Relaxed surfaces of Hf2Si (I4/mcm)

Miller indices refer to the conventional cell with roughly a = 6.6 Å, c = 5.2 Å. A slab's termination, or an adsorbate's site, needn't be the most stable one. Unless it was free, the lattice is the bulk crystal's, which may come from another functional.

A (211) slab with H added as an adsorbate (1 H, 12 Hf and 6 Si atoms), relaxed in RPBE with the first 9 atoms held:
19
Lattice="5.3671 0 0 1.548 8.2993 0 0 0 21.4471" pbc="T T F"
Si 2.313 7.313 6.267
Hf 4.839 3.592 6.65
Hf 2.083 1.477 6.861
Hf 4.904 6.847 6.99
Hf 2.118 4.767 7.316
Si 4.782 0.881 7.427
Si 3.442 2.836 8.849
Hf 2.301 7.33 9.136
Hf 4.889 5.193 9.439
Hf 0.751 2.341 9.497
Hf 3.342 0.207 9.81
Si 2.208 4.702 10.083
Si 6.222 6.668 11.545
Hf 3.529 2.765 11.66
Hf 0.659 0.755 11.997
Hf 3.541 6.044 12.088
Hf 0.782 3.978 12.234
Si 3.244 0.161 12.655
H 5.139 2.38 13.023

A (211) slab with H added as an adsorbate (1 H, 12 Hf and 6 Si atoms), relaxed in RPBE with the first 9 atoms held:
19
Lattice="5.3671 0 0 1.548 8.2993 0 0 0 21.4471" pbc="T T F"
Si 2.313 7.313 6.267
Hf 4.839 3.592 6.65
Hf 2.083 1.477 6.861
Hf 4.904 6.847 6.99
Hf 2.118 4.767 7.316
Si 4.782 0.881 7.427
Si 3.442 2.836 8.849
Hf 2.301 7.33 9.136
Hf 4.889 5.193 9.439
Hf 0.754 2.342 9.501
Hf 3.338 0.217 9.824
Si 2.21 4.702 10.088
Si 6.24 6.665 11.519
Hf 3.465 2.743 11.65
Hf 0.819 0.74 11.988
Hf 3.567 6.078 12.08
Hf 0.769 3.973 12.248
Si 3.434 0.135 12.685
H 1.823 2.35 12.964

A (211) slab with OH added as an adsorbate (1 H, 12 Hf, 1 O and 6 Si atoms), relaxed in RPBE with the first 9 atoms held:
20
Lattice="5.3671 0 0 1.548 8.2993 0 0 0 21.4471" pbc="T T F"
Si 2.313 7.313 6.267
Hf 4.839 3.592 6.65
Hf 2.083 1.477 6.861
Hf 4.904 6.847 6.99
Hf 2.118 4.767 7.316
Si 4.782 0.881 7.427
Si 3.442 2.836 8.849
Hf 2.301 7.33 9.136
Hf 4.889 5.193 9.439
Hf 0.752 2.331 9.536
Hf 3.343 0.21 9.819
Si 2.206 4.696 10.08
Si 6.219 6.667 11.531
Hf 3.533 2.783 11.63
Hf 0.678 0.72 12.044
Hf 3.534 6.034 12.074
Hf 0.797 4.015 12.285
Si 3.245 0.134 12.664
O 5.373 2.398 13.396
H 4.924 2.24 14.242

A (211) slab with OH added as an adsorbate (1 H, 12 Hf, 1 O and 6 Si atoms), relaxed in RPBE with the first 9 atoms held:
20
Lattice="5.3671 0 0 1.548 8.2993 0 0 0 21.4471" pbc="T T F"
Si 2.313 7.313 6.267
Hf 4.839 3.592 6.65
Hf 2.083 1.477 6.861
Hf 4.904 6.847 6.99
Hf 2.118 4.767 7.316
Si 4.782 0.881 7.427
Si 3.442 2.836 8.849
Hf 2.301 7.33 9.136
Hf 4.889 5.193 9.439
Hf 0.755 2.334 9.53
Hf 3.337 0.205 9.81
Si 2.196 4.7 10.108
Si 6.238 6.661 11.513
Hf 3.527 2.764 11.596
Hf 0.775 0.669 11.974
Hf 3.575 6.076 12.063
Hf 0.795 3.952 12.433
Si 3.388 0.205 12.669
O 0.774 3.115 14.202
H 5.779 2.625 14.948

A (112) slab (16 Hf and 8 Si atoms), relaxed in RPBE:
24
Lattice="5.3671 0 0 0 9.3751 0 0 0 23.2827" pbc="T T F"
Hf 2.023 2.344 7.727
Si 0.679 0.028 8.076
Si 0.679 4.66 8.076
Hf 3.372 5.433 8.294
Hf 3.372 8.63 8.294
Hf 4.649 2.344 9.03
Hf 0.726 7.031 9.534
Si 4.753 0.002 10.543
Hf 2.082 0.876 10.483
Hf 2.082 3.812 10.483
Si 4.753 4.686 10.543
Hf 3.331 7.031 11.115
Hf 4.858 2.344 12.168
Si 3.435 4.689 12.74
Si 3.435 9.373 12.74
Hf 0.739 5.564 12.8
Hf 0.739 8.499 12.8
Hf 2.095 2.344 13.748
Hf 3.54 7.031 14.253
Hf 4.816 0.745 14.989
Hf 4.816 3.942 14.989
Si 2.142 4.715 15.207
Si 2.142 9.347 15.207
Hf 0.798 7.031 15.556

A (112) slab with H added as an adsorbate (1 H, 16 Hf and 8 Si atoms), relaxed in RPBE with the first 13 atoms held:
25
Lattice="5.3671 0 0 0 9.3751 0 0 0 23.2827" pbc="T T F"
Hf 2.023 2.344 6.477
Si 0.679 0.028 6.826
Si 0.679 4.66 6.826
Hf 3.372 5.433 7.044
Hf 3.372 8.63 7.044
Hf 4.649 2.344 7.78
Hf 0.726 7.031 8.284
Hf 2.082 0.876 9.233
Hf 2.082 3.812 9.233
Si 4.753 0.002 9.293
Si 4.753 4.686 9.293
Hf 3.331 7.031 9.865
Hf 4.858 2.344 10.918
Si 3.444 4.692 11.501
Hf 0.744 5.567 11.547
Hf 0.743 8.494 11.546
Si 3.442 9.371 11.502
Hf 2.085 2.344 12.419
Hf 3.543 7.031 12.975
Hf 4.835 0.821 13.778
Hf 4.836 3.868 13.778
Si 2.165 4.724 13.904
Si 2.164 9.338 13.904
Hf 0.811 7.032 14.293
H 4.728 2.344 15.074

A (112) slab with H added as an adsorbate (1 H, 16 Hf and 8 Si atoms), relaxed in RPBE with the first 13 atoms held:
25
Lattice="5.3671 0 0 0 9.3751 0 0 0 23.2827" pbc="T T F"
Hf 2.023 2.344 6.477
Si 0.679 0.028 6.826
Si 0.679 4.66 6.826
Hf 3.372 5.433 7.044
Hf 3.372 8.63 7.044
Hf 4.649 2.344 7.78
Hf 0.726 7.031 8.284
Hf 2.082 0.876 9.233
Hf 2.082 3.812 9.233
Si 4.753 0.002 9.293
Si 4.753 4.686 9.293
Hf 3.331 7.031 9.865
Hf 4.858 2.344 10.918
Si 3.441 0.009 11.494
Si 3.439 4.677 11.494
Hf 0.741 5.56 11.562
Hf 0.743 8.501 11.562
Hf 2.065 2.343 12.596
Hf 3.534 7.031 12.981
Hf 4.835 0.776 13.737
Hf 4.833 3.907 13.736
Si 2.181 4.767 13.972
Si 2.184 9.293 13.971
H 0.665 2.343 14.272
Hf 0.778 7.03 14.3

A (112) slab with OH added as an adsorbate (1 H, 16 Hf, 1 O and 8 Si atoms), relaxed in RPBE with the first 13 atoms held:
26
Lattice="5.3671 0 0 0 9.3751 0 0 0 23.2827" pbc="T T F"
Hf 2.023 2.344 6.477
Si 0.679 0.028 6.826
Si 0.679 4.66 6.826
Hf 3.372 5.433 7.044
Hf 3.372 8.63 7.044
Hf 4.649 2.344 7.78
Hf 0.726 7.031 8.284
Hf 2.082 0.876 9.233
Hf 2.082 3.812 9.233
Si 4.753 0.002 9.293
Si 4.753 4.686 9.293
Hf 3.331 7.031 9.865
Hf 4.858 2.344 10.918
Si 3.446 4.695 11.506
Hf 0.745 5.568 11.535
Hf 0.745 8.494 11.535
Si 3.447 9.367 11.507
Hf 2.076 2.343 12.359
Hf 3.558 7.03 12.983
Hf 4.837 0.785 13.81
Hf 4.836 3.903 13.81
Si 2.151 4.728 13.879
Si 2.153 9.334 13.878
Hf 0.81 7.033 14.306
O 4.611 2.343 15.298
H 3.753 2.343 15.758

A (101) slab (8 Hf and 4 Si atoms), relaxed in RPBE:
12
Lattice="5.3671 0 0 1.273 5.2139 0 0 0 21.9207" pbc="T T F"
Hf 4.615 4.88 7.642
Si 0.671 0.487 7.794
Hf 2 2.916 8.345
Hf 4.634 2.314 9.501
Si 6.035 4.731 9.957
Hf 2.09 0.287 10.287
Hf 2.004 2.928 11.633
Si 4.699 3.698 11.964
Hf 4.827 0.9 12.42
Hf 2.095 0.299 13.576
Si 3.423 2.728 14.126
Hf 6.119 3.548 14.279

A (101) slab with OH added as an adsorbate (1 H, 8 Hf, 1 O and 4 Si atoms), relaxed in RPBE with the first 6 atoms held:
14
Lattice="5.3671 0 0 1.273 5.2139 0 0 0 21.9207" pbc="T T F"
Hf 4.615 4.88 6.392
Si 0.671 0.487 6.544
Hf 2 2.916 7.095
Hf 4.634 2.314 8.251
Si 6.035 4.731 8.707
Hf 2.09 0.287 9.037
Hf 2.016 2.928 10.412
Si 4.701 3.714 10.744
Hf 4.825 0.917 11.064
Hf 2.062 0.274 12.484
Si 3.503 2.674 12.825
Hf 6.16 3.742 13.114
O 1.942 5.131 14.245
H 5.522 0.741 14.378

A (101) slab with OH added as an adsorbate (1 H, 8 Hf, 1 O and 4 Si atoms), relaxed in RPBE with the first 6 atoms held:
14
Lattice="5.3671 0 0 1.273 5.2139 0 0 0 21.9207" pbc="T T F"
Hf 4.615 4.88 6.392
Si 0.671 0.487 6.544
Hf 2 2.916 7.095
Hf 4.634 2.314 8.251
Si 6.035 4.731 8.707
Hf 2.09 0.287 9.037
Hf 2.013 2.932 10.396
Si 4.706 3.694 10.737
Hf 4.822 0.899 11.123
Hf 2.093 0.316 12.313
Si 3.457 2.747 12.791
Hf 6.099 3.691 13.229
O 6.188 4.211 15.099
H 5.993 4.796 15.839

A (211) slab (16 Hf and 8 Si atoms), relaxed in r2SCAN:
24
Lattice="5.3084 0 0 1.5293 8.2094 0 0 0 23.9273" pbc="T T F"
Si 2.284 7.23 7.499
Hf 4.778 3.55 7.894
Hf 2.049 1.469 8.11
Hf 4.85 6.783 8.217
Hf 2.082 4.702 8.577
Si 4.721 0.881 8.682
Si 3.412 2.797 10.095
Hf 2.297 7.254 10.3
Hf 4.831 5.138 10.613
Hf 0.754 2.311 10.735
Hf 3.314 0.207 11.033
Si 2.169 4.647 11.345
Si 6.198 6.535 12.583
Hf 3.524 2.766 12.894
Hf 0.776 0.662 13.192
Hf 3.536 6.045 13.314
Hf 0.761 3.929 13.627
Si 3.426 0.176 13.833
Si 2.117 2.092 15.245
Hf 6.285 6.481 15.351
Hf 3.517 4.399 15.711
Hf 4.789 1.504 15.817
Hf 3.589 7.632 16.034
Si 0.775 3.952 16.428

A (211) slab with O added as an adsorbate (32 Hf, 1 O and 16 Si atoms), relaxed in r2SCAN with the first 24 atoms held:
49
Lattice="-3.7791 8.2094 0 -10.6168 0 0 0 0 23.9273" pbc="T T F"
Si -13.642 7.23 6.249
Si -8.333 7.23 6.249
Hf -11.147 3.55 6.644
Hf -5.839 3.55 6.644
Hf -8.568 1.469 6.86
Hf -3.259 1.469 6.86
Hf -11.075 6.783 6.967
Hf -5.767 6.783 6.967
Hf -8.535 4.702 7.327
Hf -3.227 4.702 7.327
Si -5.896 0.881 7.432
Si -0.588 0.881 7.432
Si -7.205 2.797 8.845
Si -1.896 2.797 8.845
Hf -13.628 7.254 9.05
Hf -8.32 7.254 9.05
Hf -11.094 5.138 9.363
Hf -5.785 5.138 9.363
Hf -9.863 2.311 9.485
Hf -4.555 2.311 9.485
Hf -7.303 0.207 9.783
Hf -1.995 0.207 9.783
Si -8.448 4.647 10.095
Si -3.14 4.647 10.095
Si -9.736 6.534 11.327
Si -4.428 6.529 11.352
Hf -7.093 2.758 11.633
Hf -1.794 2.761 11.643
Hf -9.834 0.67 11.907
Hf -4.525 0.656 11.943
Hf -7.094 6.042 12.058
Hf -12.406 6.054 12.086
Hf -9.866 3.936 12.355
Hf -4.547 3.922 12.376
Si -7.18 0.177 12.577
Si -1.878 0.168 12.599
Si -8.49 2.101 13.955
Si -3.173 2.083 14.016
Hf -9.641 6.449 14.083
Hf -4.386 6.478 14.173
Hf -12.393 4.396 14.447
Hf -7.103 4.394 14.458
Hf -11.101 1.456 14.603
Hf -5.822 1.5 14.555
Hf -7.118 7.613 14.745
Hf -12.322 7.694 14.818
Si -9.835 3.931 15.156
Si -4.534 3.95 15.173
O -14.201 7.953 15.524

A (112) slab (16 Hf and 8 Si atoms), relaxed in r2SCAN:
24
Lattice="5.3084 0 0 0 9.272 0 0 0 23.1919" pbc="T T F"
Hf 2.005 2.318 7.718
Si 0.677 0.029 8.074
Si 0.677 4.607 8.074
Hf 3.339 5.368 8.281
Hf 3.339 8.54 8.281
Hf 4.592 2.318 9.01
Hf 0.716 6.954 9.522
Si 4.696 0.003 10.509
Hf 2.058 0.871 10.455
Hf 2.058 3.765 10.455
Si 4.696 4.633 10.509
Hf 3.29 6.954 11.076
Hf 4.807 2.318 12.116
Si 3.401 4.639 12.682
Hf 0.731 5.507 12.737
Hf 0.731 8.401 12.737
Si 3.401 9.269 12.682
Hf 2.073 2.318 13.67
Hf 3.506 6.954 14.182
Hf 4.759 0.732 14.911
Hf 4.759 3.904 14.911
Si 2.112 4.665 15.118
Si 2.112 9.243 15.118
Hf 0.784 6.954 15.474

A (112) slab with O added as an adsorbate (32 Hf, 1 O and 16 Si atoms), relaxed in r2SCAN with the first 24 atoms held:
49
Lattice="-10.6168 0 0 -5.3084 -9.272 0 0 0 23.1919" pbc="T T F"
Hf -13.92 -6.954 6.468
Hf -8.612 -6.954 6.468
Si -15.249 -9.243 6.824
Si -9.94 -9.243 6.824
Si -9.94 -4.665 6.824
Si -4.632 -4.665 6.824
Hf -12.587 -3.904 7.031
Hf -7.278 -3.904 7.031
Hf -7.278 -0.732 7.031
Hf -1.97 -0.732 7.031
Hf -11.333 -6.954 7.76
Hf -6.025 -6.954 7.76
Hf -9.901 -2.318 8.272
Hf -4.593 -2.318 8.272
Hf -13.867 -8.401 9.205
Hf -8.559 -8.401 9.205
Hf -8.559 -5.507 9.205
Hf -3.25 -5.507 9.205
Si -11.229 -9.269 9.259
Si -5.921 -9.269 9.259
Si -11.229 -4.639 9.259
Si -5.921 -4.639 9.259
Hf -7.327 -2.318 9.826
Hf -2.018 -2.318 9.826
Hf -11.127 -6.954 10.88
Hf -5.825 -6.954 10.861
Si -7.223 -4.624 11.433
Si -1.915 -0.012 11.433
Si -12.517 -4.633 11.456
Hf -9.885 -3.758 11.482
Hf -4.58 -3.764 11.477
Hf -9.889 -0.872 11.477
Hf -4.577 -0.877 11.482
Si -7.209 -0.003 11.456
Hf -13.886 -6.954 12.335
Hf -8.531 -6.954 12.32
Hf -7.104 -2.322 12.917
Hf -1.796 -2.314 12.917
Hf -5.837 -8.537 13.651
Hf -5.837 -5.371 13.651
Hf -11.17 -8.485 13.788
Hf -11.17 -5.423 13.788
Si -8.466 -4.581 13.8
Si -3.198 -4.597 13.816
Si -3.158 -0.055 13.8
Si -8.506 -0.039 13.816
Hf -9.824 -2.306 14.231
Hf -4.516 -2.33 14.231
O -11.093 -6.954 14.985

A (112) slab with O added as an adsorbate (32 Hf, 1 O and 16 Si atoms), relaxed in r2SCAN with the first 24 atoms held:
49
Lattice="-10.6168 0 0 -5.3084 -9.272 0 0 0 23.1919" pbc="T T F"
Hf -13.92 -6.954 6.468
Hf -8.612 -6.954 6.468
Si -15.249 -9.243 6.824
Si -9.94 -9.243 6.824
Si -9.94 -4.665 6.824
Si -4.632 -4.665 6.824
Hf -12.587 -3.904 7.031
Hf -7.278 -3.904 7.031
Hf -7.278 -0.732 7.031
Hf -1.97 -0.732 7.031
Hf -11.333 -6.954 7.76
Hf -6.025 -6.954 7.76
Hf -9.901 -2.318 8.272
Hf -4.593 -2.318 8.272
Hf -13.867 -8.401 9.205
Hf -8.559 -8.401 9.205
Hf -8.559 -5.507 9.205
Hf -3.25 -5.507 9.205
Si -11.229 -9.269 9.259
Si -5.921 -9.269 9.259
Si -11.229 -4.639 9.259
Si -5.921 -4.639 9.259
Hf -7.327 -2.318 9.826
Hf -2.018 -2.318 9.826
Hf -5.789 -6.954 10.825
Hf -11.133 -6.954 10.874
Si -7.202 -9.259 11.428
Si -7.202 -4.648 11.428
Si -12.538 -9.265 11.452
Si -12.538 -4.642 11.451
Hf -9.884 -3.776 11.486
Hf -4.563 -3.755 11.488
Hf -9.872 -0.88 11.488
Hf -4.576 -0.86 11.487
Hf -8.54 -6.953 12.375
Hf -13.892 -6.953 12.689
Hf -7.093 -2.351 12.896
Hf -1.784 -2.284 12.896
Hf -5.847 -8.571 13.728
Hf -11.145 -8.52 13.653
Hf -11.145 -5.388 13.653
Hf -5.847 -5.337 13.728
Si -8.504 -4.626 13.871
Si -3.099 -4.462 13.857
Si -8.408 -0.173 13.856
Si -3.196 -0.009 13.871
Hf -9.838 -2.356 14.239
Hf -4.53 -2.279 14.239
O -4.883 -6.953 14.368

A (101) slab (12 Hf and 6 Si atoms), relaxed in r2SCAN:
18
Lattice="5.3084 0 0 1.2597 5.1568 0 0 0 25.9079" pbc="T T F"
Hf 4.557 4.819 7.641
Si 0.656 0.474 7.804
Hf 1.978 2.881 8.336
Hf 4.568 2.281 9.486
Si 5.977 4.67 9.923
Hf 2.07 0.289 10.263
Hf 2.027 2.897 11.569
Si 4.691 3.67 11.929
Hf 4.797 0.906 12.325
Hf 2.041 0.295 13.583
Si 3.407 2.688 13.979
Hf 6.07 3.46 14.339
Hf 4.767 0.912 15.644
Si 2.12 1.688 15.985
Hf 3.529 4.077 16.422
Hf 6.12 3.476 17.572
Si 0.873 0.727 18.104
Hf 3.541 1.539 18.267

A (101) slab with O added as an adsorbate (24 Hf, 1 O and 12 Si atoms), relaxed in r2SCAN with the first 18 atoms held:
37
Lattice="-4.0487 5.1568 0 -6.5681 -5.1568 0 0 0 25.9079" pbc="T T F"
Hf -7.32 -0.338 6.391
Hf -2.011 -0.338 6.391
Si -9.961 0.474 6.554
Si -4.652 0.474 6.554
Hf -4.59 -2.276 7.086
Hf -3.331 2.881 7.086
Hf -7.308 -2.876 8.236
Hf -6.049 2.281 8.236
Si -5.899 -0.487 8.673
Si -4.639 4.67 8.673
Hf -8.547 0.289 9.013
Hf -3.238 0.289 9.013
Hf -4.541 -2.26 10.319
Hf -3.281 2.897 10.319
Si -7.186 -1.487 10.679
Si -5.926 3.67 10.679
Hf -7.079 -4.251 11.075
Hf -5.82 0.906 11.075
Hf -8.573 0.286 12.341
Hf -3.263 0.291 12.324
Si -8.479 -2.479 12.729
Si -3.17 -2.47 12.734
Hf -5.817 -1.715 13.088
Hf -4.566 3.462 13.105
Hf -7.114 -4.238 14.401
Hf -5.84 0.884 14.366
Si -4.434 -3.47 14.739
Si -3.188 1.667 14.721
Hf -8.356 -1.095 15.15
Hf -3.059 -1.06 15.178
Hf -5.816 -1.724 16.296
Hf -4.489 3.423 16.386
Si -4.458 0.675 16.843
Si -5.729 -4.45 16.864
Hf -7.067 1.521 17.041
Hf -1.796 1.573 17.025
O -2.286 -1.793 17.191

A (101) slab with O added as an adsorbate (24 Hf, 1 O and 12 Si atoms), relaxed in r2SCAN with the first 18 atoms held:
37
Lattice="-4.0487 5.1568 0 -6.5681 -5.1568 0 0 0 25.9079" pbc="T T F"
Hf -7.32 -0.338 6.391
Hf -2.011 -0.338 6.391
Si -9.961 0.474 6.554
Si -4.652 0.474 6.554
Hf -4.59 -2.276 7.086
Hf -3.331 2.881 7.086
Hf -7.308 -2.876 8.236
Hf -6.049 2.281 8.236
Si -5.899 -0.487 8.673
Si -4.639 4.67 8.673
Hf -8.547 0.289 9.013
Hf -3.238 0.289 9.013
Hf -4.541 -2.26 10.319
Hf -3.281 2.897 10.319
Si -7.186 -1.487 10.679
Si -5.926 3.67 10.679
Hf -7.079 -4.251 11.075
Hf -5.82 0.906 11.075
Hf -3.275 0.293 12.316
Hf -8.576 0.273 12.362
Si -8.472 -2.496 12.727
Si -3.17 -2.469 12.724
Hf -5.831 -1.707 13.114
Hf -4.542 3.449 13.105
Hf -7.074 -4.243 14.392
Hf -5.848 0.926 14.395
Si -4.433 -3.472 14.738
Si -3.152 1.647 14.736
Hf -8.323 -1.086 15.089
Hf -3.116 -1.061 15.119
Hf -5.858 -1.777 16.326
Hf -4.375 3.388 16.41
Si -9.732 0.657 16.89
Si -4.627 0.672 16.899
Hf -1.882 0.933 17.047
Hf -7.086 1.843 17.067
O -2.184 -1.364 17.188

A (211) slab with N added as an adsorbate (12 Hf, 1 N and 6 Si atoms), relaxed in RPBE with the first 9 atoms held:
19
Lattice="5.3671 0 0 1.548 8.2993 0 0 0 21.4471" pbc="T T F"
Si 2.313 7.313 6.267
Hf 4.839 3.592 6.65
Hf 2.083 1.477 6.861
Hf 4.904 6.847 6.99
Hf 2.118 4.767 7.316
Si 4.782 0.881 7.427
Si 3.442 2.836 8.849
Hf 2.301 7.33 9.136
Hf 4.889 5.193 9.439
Hf 0.737 2.349 9.533
Hf 3.339 0.211 9.802
Si 2.204 4.696 10.117
Si 6.251 6.645 11.508
Hf 3.503 2.721 11.681
Hf 0.771 0.677 11.94
Hf 3.585 6.02 12.167
Hf 6.108 4.015 12.374
Si 3.355 0.192 12.685
N 4.187 4.239 12.992

A (112) slab with N added as an adsorbate (16 Hf, 1 N and 8 Si atoms), relaxed in RPBE with the first 13 atoms held:
25
Lattice="5.3671 0 0 0 9.3751 0 0 0 23.2827" pbc="T T F"
Hf 2.023 2.344 6.477
Si 0.679 0.028 6.826
Si 0.679 4.66 6.826
Hf 3.372 5.433 7.044
Hf 3.372 8.63 7.044
Hf 4.649 2.344 7.78
Hf 0.726 7.031 8.284
Hf 2.082 0.876 9.233
Hf 2.082 3.812 9.233
Si 4.753 0.002 9.293
Si 4.753 4.686 9.293
Hf 3.331 7.031 9.865
Hf 4.858 2.344 10.918
Si 3.449 4.69 11.495
Hf 0.77 5.601 11.512
Hf 0.77 8.461 11.512
Si 3.449 9.373 11.495
Hf 2.027 2.344 12.529
Hf 3.578 7.031 12.989
N 0.01 2.345 13.178
Hf 4.835 0.515 13.809
Hf 4.834 4.173 13.809
Si 2.163 4.756 13.936
Si 2.164 9.306 13.936
Hf 0.822 7.033 14.353

A (112) slab with N added as an adsorbate (16 Hf, 1 N and 8 Si atoms), relaxed in RPBE with the first 13 atoms held:
25
Lattice="5.3671 0 0 0 9.3751 0 0 0 23.2827" pbc="T T F"
Hf 2.023 2.344 6.477
Si 0.679 0.028 6.826
Si 0.679 4.66 6.826
Hf 3.372 5.433 7.044
Hf 3.372 8.63 7.044
Hf 4.649 2.344 7.78
Hf 0.726 7.031 8.284
Hf 2.082 0.876 9.233
Hf 2.082 3.812 9.233
Si 4.753 0.002 9.293
Si 4.753 4.686 9.293
Hf 3.331 7.031 9.865
Hf 4.858 2.344 10.918
Hf 0.777 5.588 11.433
Si 3.433 0.006 11.512
Si 3.453 4.717 11.509
Hf 0.73 8.51 11.592
Hf 2.088 2.348 12.466
Hf 3.614 7.045 13.068
Hf 4.867 0.801 13.731
Hf 4.764 4.132 13.834
Si 2.038 4.686 13.793
Si 2.191 0.025 13.963
Hf 0.905 7 14.471
N 4.562 6.047 14.681

A (101) slab with N added as an adsorbate (8 Hf, 1 N and 4 Si atoms), relaxed in RPBE with the first 6 atoms held:
13
Lattice="5.3671 0 0 1.273 5.2139 0 0 0 21.9207" pbc="T T F"
Hf 4.615 4.88 6.392
Si 0.671 0.487 6.544
Hf 2 2.916 7.095
Hf 4.634 2.314 8.251
Si 6.035 4.731 8.707
Hf 2.09 0.287 9.037
Hf 2.028 2.915 10.339
Si 4.725 3.703 10.719
Hf 4.83 0.927 11.14
Hf 2.068 0.257 12.451
Si 3.387 2.719 12.85
N 0.163 0.203 13.125
Hf 6.121 3.539 13.073

A (211) slab with H added as an adsorbate (1 H, 32 Hf and 16 Si atoms), relaxed in r2SCAN with the first 24 atoms held:
49
Lattice="-3.7791 8.2094 0 -10.6168 0 0 0 0 23.9273" pbc="T T F"
Si -13.642 7.23 6.249
Si -8.333 7.23 6.249
Hf -11.147 3.55 6.644
Hf -5.839 3.55 6.644
Hf -8.568 1.469 6.86
Hf -3.259 1.469 6.86
Hf -11.075 6.783 6.967
Hf -5.767 6.783 6.967
Hf -8.535 4.702 7.327
Hf -3.227 4.702 7.327
Si -5.896 0.881 7.432
Si -0.588 0.881 7.432
Si -7.205 2.797 8.845
Si -1.896 2.797 8.845
Hf -13.628 7.254 9.05
Hf -8.32 7.254 9.05
Hf -11.094 5.138 9.363
Hf -5.785 5.138 9.363
Hf -9.863 2.311 9.485
Hf -4.555 2.311 9.485
Hf -7.303 0.207 9.783
Hf -1.995 0.207 9.783
Si -8.448 4.647 10.095
Si -3.14 4.647 10.095
Si -9.729 6.534 11.33
Si -4.42 6.536 11.34
Hf -7.091 2.762 11.639
Hf -1.784 2.763 11.646
Hf -9.843 0.669 11.945
Hf -4.53 0.663 11.944
Hf -7.084 6.048 12.062
Hf -12.392 6.051 12.066
Hf -9.856 3.926 12.374
Hf -4.547 3.923 12.373
Si -7.182 0.178 12.577
Si -1.885 0.182 12.585
Si -8.5 2.101 13.997
Si -3.189 2.103 14.01
Hf -9.641 6.461 14.091
Hf -4.346 6.502 14.116
Hf -11.137 1.528 14.543
Hf -12.427 4.432 14.475
Hf -7.106 4.407 14.459
Hf -5.83 1.504 14.562
Hf -7.081 7.635 14.755
Hf -12.321 7.672 14.763
Si -9.864 3.953 15.178
Si -4.546 3.978 15.168
H -3.669 7.943 15.463

A (211) slab with N added as an adsorbate (32 Hf, 1 N and 16 Si atoms), relaxed in r2SCAN with the first 24 atoms held:
49
Lattice="-3.7791 8.2094 0 -10.6168 0 0 0 0 23.9273" pbc="T T F"
Si -13.642 7.23 6.249
Si -8.333 7.23 6.249
Hf -11.147 3.55 6.644
Hf -5.839 3.55 6.644
Hf -8.568 1.469 6.86
Hf -3.259 1.469 6.86
Hf -11.075 6.783 6.967
Hf -5.767 6.783 6.967
Hf -8.535 4.702 7.327
Hf -3.227 4.702 7.327
Si -5.896 0.881 7.432
Si -0.588 0.881 7.432
Si -7.205 2.797 8.845
Si -1.896 2.797 8.845
Hf -13.628 7.254 9.05
Hf -8.32 7.254 9.05
Hf -11.094 5.138 9.363
Hf -5.785 5.138 9.363
Hf -9.863 2.311 9.485
Hf -4.555 2.311 9.485
Hf -7.303 0.207 9.783
Hf -1.995 0.207 9.783
Si -8.448 4.647 10.095
Si -3.14 4.647 10.095
Si -9.737 6.534 11.329
Si -4.425 6.527 11.348
Hf -7.093 2.756 11.633
Hf -1.793 2.759 11.634
Hf -4.523 0.65 11.938
Hf -9.825 0.666 11.89
Hf -7.094 6.042 12.063
Hf -12.406 6.052 12.092
Hf -9.868 3.942 12.358
Hf -4.549 3.916 12.373
Si -7.183 0.174 12.587
Si -1.875 0.168 12.591
Si -8.487 2.092 13.959
Si -3.177 2.078 13.999
Hf -9.624 6.454 14.084
Hf -4.372 6.458 14.161
Hf -12.384 4.373 14.442
Hf -7.1 4.389 14.457
Hf -11.109 1.452 14.632
Hf -5.806 1.488 14.56
Hf -7.095 7.633 14.763
Hf -12.337 7.704 14.86
Si -9.819 3.941 15.16
Si -4.529 3.915 15.174
N -14.244 7.928 15.456

A (112) slab with H added as an adsorbate (1 H, 32 Hf and 16 Si atoms), relaxed in r2SCAN with the first 24 atoms held:
49
Lattice="-10.6168 0 0 -5.3084 -9.272 0 0 0 23.1919" pbc="T T F"
Hf -13.92 -6.954 6.468
Hf -8.612 -6.954 6.468
Si -15.249 -9.243 6.824
Si -9.94 -9.243 6.824
Si -9.94 -4.665 6.824
Si -4.632 -4.665 6.824
Hf -12.587 -3.904 7.031
Hf -7.278 -3.904 7.031
Hf -7.278 -0.732 7.031
Hf -1.97 -0.732 7.031
Hf -11.333 -6.954 7.76
Hf -6.025 -6.954 7.76
Hf -9.901 -2.318 8.272
Hf -4.593 -2.318 8.272
Hf -13.867 -8.401 9.205
Hf -8.559 -8.401 9.205
Hf -8.559 -5.507 9.205
Hf -3.25 -5.507 9.205
Si -11.229 -9.269 9.259
Si -5.921 -9.269 9.259
Si -11.229 -4.639 9.259
Si -5.921 -4.639 9.259
Hf -7.327 -2.318 9.826
Hf -2.018 -2.318 9.826
Hf -11.12 -6.954 10.864
Hf -5.82 -6.954 10.861
Si -12.522 -4.631 11.448
Si -7.219 -4.631 11.431
Si -7.214 -0.005 11.448
Si -1.911 -0.005 11.431
Hf -9.891 -3.759 11.489
Hf -4.578 -3.766 11.483
Hf -9.886 -0.87 11.483
Hf -4.582 -0.877 11.489
Hf -13.873 -6.954 12.37
Hf -8.543 -6.954 12.384
Hf -7.113 -2.327 12.922
Hf -1.805 -2.309 12.922
Hf -11.154 -8.461 13.697
Hf -5.853 -8.54 13.661
Hf -11.154 -5.447 13.697
Hf -5.853 -5.367 13.661
Si -8.498 -4.607 13.839
Si -3.18 -4.6 13.839
Si -8.489 -0.036 13.839
Si -3.19 -0.029 13.839
Hf -9.827 -2.306 14.22
Hf -4.519 -2.33 14.22
H -11.286 -6.954 14.979
